Relaxed crystal structures

InTe (Fm-3m), relaxed in PBE:
{"group": "Fm-3m", "cell": {"a": 6.288}, "sites": [["In", "4a", 0, 0, 0], ["Te", "4b", 0.5, 0.5, 0.5]]}

ZrSb (Fm-3m), relaxed in PBE:
{"group": "Fm-3m", "cell": {"a": 5.851}, "sites": [["Zr", "4a", 0, 0, 0], ["Sb", "4b", 0.5, 0.5, 0.5]]}

TlSb (Fm-3m), relaxed in PBE:
{"group": "Fm-3m", "cell": {"a": 6.281}, "sites": [["Tl", "4a", 0, 0, 0], ["Sb", "4b", 0.5, 0.5, 0.5]]}
